Relaxed structures: R-3m BaTiF6(01-12) on F-43m InP(110)

2 cells of BaTiF6(01-12) on 3 of InP(110), with [2-1-10] along [1-1-2]; the film is strained by +4.7% and −1.9% in the plane and −1.2% along its normal. The learned potential PET-MAD placed the film on the substrate, for up to three pairs of terminations. DFT then relaxed up to 6 Å on each side of the interface, with the rest of the substrate held and the rest of the film rigid, and the same atoms of each slab alone.

The interface (12 Ba, 72 F, 33 In, 33 P and 12 Ti atoms), relaxed in r2SCAN+rVV10:
162
Lattice="4.162 5.886 0 -8.3241 5.886 0 0 0 56" pbc="T T F"
P -2.083 4.235 7.245
P 2.079 4.235 7.245
P -2.083 10.121 7.245
In -4.165 5.468 7.905
In -0.003 5.468 7.905
In -4.165 11.354 7.905
In -2.078 2.93 9.465
In -6.24 8.816 9.465
In -2.078 8.816 9.465
P 0.002 1.466 9.565
P -4.16 7.352 9.565
P 0.002 7.352 9.565
P -2.08 4.383 11.599
P 2.082 4.383 11.599
P -2.08 10.269 11.599
In -4.16 5.865 11.659
In 0.002 5.865 11.659
In -4.16 11.752 11.659
P 0 1.472 13.705
In -2.081 2.943 13.705
In 2.081 2.943 13.705
P -4.162 7.357 13.705
P 0 7.357 13.705
In -2.081 8.829 13.705
In 0 0 15.786
P -6.243 4.414 15.786
P -2.081 4.415 15.786
P 2.081 4.415 15.786
In -4.162 5.886 15.786
In 0 5.886 15.786
P 0 1.472 17.867
In -2.081 2.943 17.867
In 2.081 2.943 17.867
P -4.162 7.357 17.867
P 0 7.357 17.867
In -2.081 8.829 17.867
In 0 0 19.948
P -6.243 4.414 19.948
P -2.081 4.415 19.948
P 2.081 4.415 19.948
In -4.162 5.886 19.948
In 0 5.886 19.948
P 0 1.472 22.029
In -2.081 2.943 22.029
In 2.081 2.943 22.029
P -4.162 7.357 22.029
P 0 7.357 22.029
In -2.081 8.829 22.029
P -2.09 4.364 24.142
P 2.062 4.417 24.09
In -4.144 5.862 24.083
In -0.035 5.892 24.119
In -4.157 11.739 24.06
P -2.067 10.265 24.174
P -0.024 1.517 26.1
P -4.108 7.374 26.132
In -6.208 8.795 26.154
In -2.162 2.927 26.282
P -0.046 7.297 26.274
In -2.056 8.877 26.379
In -4.192 11.386 27.704
In 0.006 5.379 27.968
In -4.143 5.731 28.035
P 2.161 4.13 28.35
P -2.17 4.191 28.483
P -2.085 10.3 28.576
F -4.052 7.434 29.635
F 0.182 5.901 30.173
F 0.557 3.059 30.878
F -1.778 7.734 31.082
F -3.596 5.568 31.233
F 2.404 5.175 31.296
Ti -3.541 7.415 31.446
Ba -3.468 2.97 31.605
Ti 0.637 4.727 31.619
Ba -7.586 5.995 31.672
F -3.799 9.245 31.844
F -5.387 7.338 32.033
F -1.185 4.508 32.121
F 0.444 6.389 32.589
F -1.345 1.742 32.852
F -5.68 4.576 32.876
F 1.111 4.04 33.271
F -3.124 7.135 33.252
F -3.351 4.431 34.024
F 3.458 5.367 34.004
F 0.871 1.47 34.099
F -0.751 8.301 34.075
Ti -0.927 1.244 34.623
Ti -5.106 4.178 34.625
Ba -0.989 5.653 34.648
Ba -5.093 8.593 34.565
F -1.189 3.001 35.202
F -5.336 5.948 35.185
F 1.485 6.829 35.18
F -2.713 9.794 35.198
F 1.124 4.205 35.989
F -3.038 7.148 35.989
F -0.372 0.843 36.342
F -4.534 3.786 36.342
F -2.195 4.969 37.11
F -0.721 7.088 37.106
F -6.357 7.912 37.11
F -4.883 10.031 37.106
Ba -2.456 2.321 37.707
Ti 1.705 3.793 37.709
Ba -6.618 5.264 37.707
Ti -2.457 6.736 37.709
F -0.028 3.433 38.316
F 1.446 5.559 38.308
F -4.19 6.376 38.316
F -2.716 8.502 38.308
F -0.383 0.856 39.076
F -4.545 3.799 39.076
F 2.283 3.38 39.429
F -1.879 6.323 39.429
F -2.227 3.739 40.192
F -6.389 6.682 40.192
F 0.46 7.506 40.197
F -3.702 10.449 40.197
Ti 0.198 0.444 40.795
Ti -3.964 3.387 40.795
Ba 0.199 4.858 40.794
Ba -3.963 7.801 40.794
F -0.061 2.21 41.395
F -4.223 5.153 41.395
F 2.627 5.97 41.403
F -1.535 8.913 41.403
F 2.272 3.393 42.163
F -1.89 6.336 42.163
F -3.385 2.974 42.516
F -7.547 5.917 42.516
F -1.026 4.166 43.316
F 0.444 6.247 43.319
F -5.188 7.109 43.316
F -3.718 9.19 43.319
Ti -1.308 5.924 43.861
Ti -5.47 8.867 43.861
Ba -1.329 1.525 43.989
Ba -5.491 4.468 43.989
F 1.099 2.661 44.452
F 2.561 4.742 44.451
F -3.063 5.604 44.452
F -1.601 7.685 44.451
F -3.429 3.005 45.342
F -7.591 5.948 45.342
F -0.766 5.545 45.632
F -4.928 8.488 45.632
F -1.074 2.906 46.407
F -5.236 5.849 46.407
F 1.625 6.711 46.416
F -2.537 9.654 46.416
Ba 1.268 4.102 46.774
Ba -2.894 7.045 46.774
Ti -2.858 2.609 47.116
Ti -7.02 5.552 47.116
F -2.935 4.421 47.544
F -7.097 7.364 47.544
F -0.424 7.954 47.552
F -4.586 10.897 47.552
F -2.188 2.155 48.704
F -6.35 5.098 48.704

The strained slab of R-3m BaTiF6(01-12) alone (12 Ba, 72 F and 12 Ti atoms), relaxed in r2SCAN+rVV10:
96
Lattice="4.162 5.886 0 -8.3241 5.886 0 0 0 32" pbc="T T F"
F -0.078 5.03 6.576
F -4.24 7.973 6.576
F 0.668 2.744 7.738
F 2.321 5.087 7.74
F -3.494 5.687 7.738
F -1.841 8.03 7.74
Ti 0.59 4.554 8.164
Ti -3.572 7.497 8.164
Ba -3.53 3.05 8.489
Ba -7.692 5.993 8.489
F -1.198 4.26 8.869
F 0.267 6.336 8.871
F -5.36 7.203 8.869
F -3.895 9.279 8.871
F -1.489 1.606 9.61
F -5.651 4.549 9.61
F 1.151 4.157 9.944
F -3.011 7.1 9.944
F 0.798 1.543 10.804
F -3.364 4.486 10.804
F 3.496 5.358 10.805
F -0.666 8.301 10.805
Ba -0.947 5.638 11.271
Ba -5.109 8.581 11.271
Ti -0.963 1.234 11.387
Ti -5.125 4.177 11.387
F -1.242 2.993 11.927
F -5.404 5.936 11.927
F 1.448 6.801 11.928
F -2.714 9.744 11.928
F 1.109 4.189 12.736
F -3.052 7.132 12.736
F -0.386 0.827 13.089
F -4.548 3.77 13.089
F -2.209 4.954 13.857
F -0.735 7.072 13.853
F -6.371 7.897 13.857
F -4.897 10.015 13.853
Ba -2.47 2.305 14.454
Ti 1.69 3.777 14.456
Ba -6.632 5.248 14.454
Ti -2.472 6.72 14.456
F -0.042 3.417 15.063
F 1.432 5.543 15.055
F -4.204 6.361 15.063
F -2.73 8.486 15.055
F -0.397 0.84 15.823
F -4.559 3.783 15.823
F 2.269 3.364 16.176
F -1.893 6.307 16.176
F -2.242 3.723 16.939
F -6.404 6.666 16.939
F 0.446 7.491 16.944
F -3.716 10.434 16.944
Ti 0.184 0.428 17.542
Ti -3.978 3.371 17.542
Ba 0.185 4.842 17.541
Ba -3.977 7.785 17.541
F -0.075 2.194 18.142
F -4.237 5.137 18.142
F 2.613 5.955 18.15
F -1.549 8.898 18.15
F 2.258 3.377 18.91
F -1.904 6.32 18.91
F -3.4 2.958 19.262
F -7.562 5.901 19.262
F -1.04 4.15 20.063
F 0.43 6.231 20.066
F -5.202 7.093 20.063
F -3.732 9.174 20.066
Ti -1.322 5.908 20.608
Ti -5.484 8.851 20.608
Ba -1.343 1.509 20.736
Ba -5.505 4.452 20.736
F 1.085 2.646 21.199
F 2.547 4.726 21.198
F -3.077 5.589 21.199
F -1.615 7.669 21.198
F -3.443 2.989 22.089
F -7.605 5.932 22.089
F -0.781 5.529 22.379
F -4.943 8.472 22.379
F -1.088 2.89 23.154
F -5.25 5.833 23.154
F 1.611 6.696 23.162
F -2.551 9.639 23.162
Ba 1.254 4.086 23.521
Ba -2.908 7.029 23.521
Ti -2.872 2.593 23.863
Ti -7.034 5.536 23.863
F -2.949 4.405 24.291
F -7.111 7.348 24.291
F -0.438 7.939 24.299
F -4.6 10.882 24.299
F -2.202 2.139 25.451
F -6.364 5.082 25.451
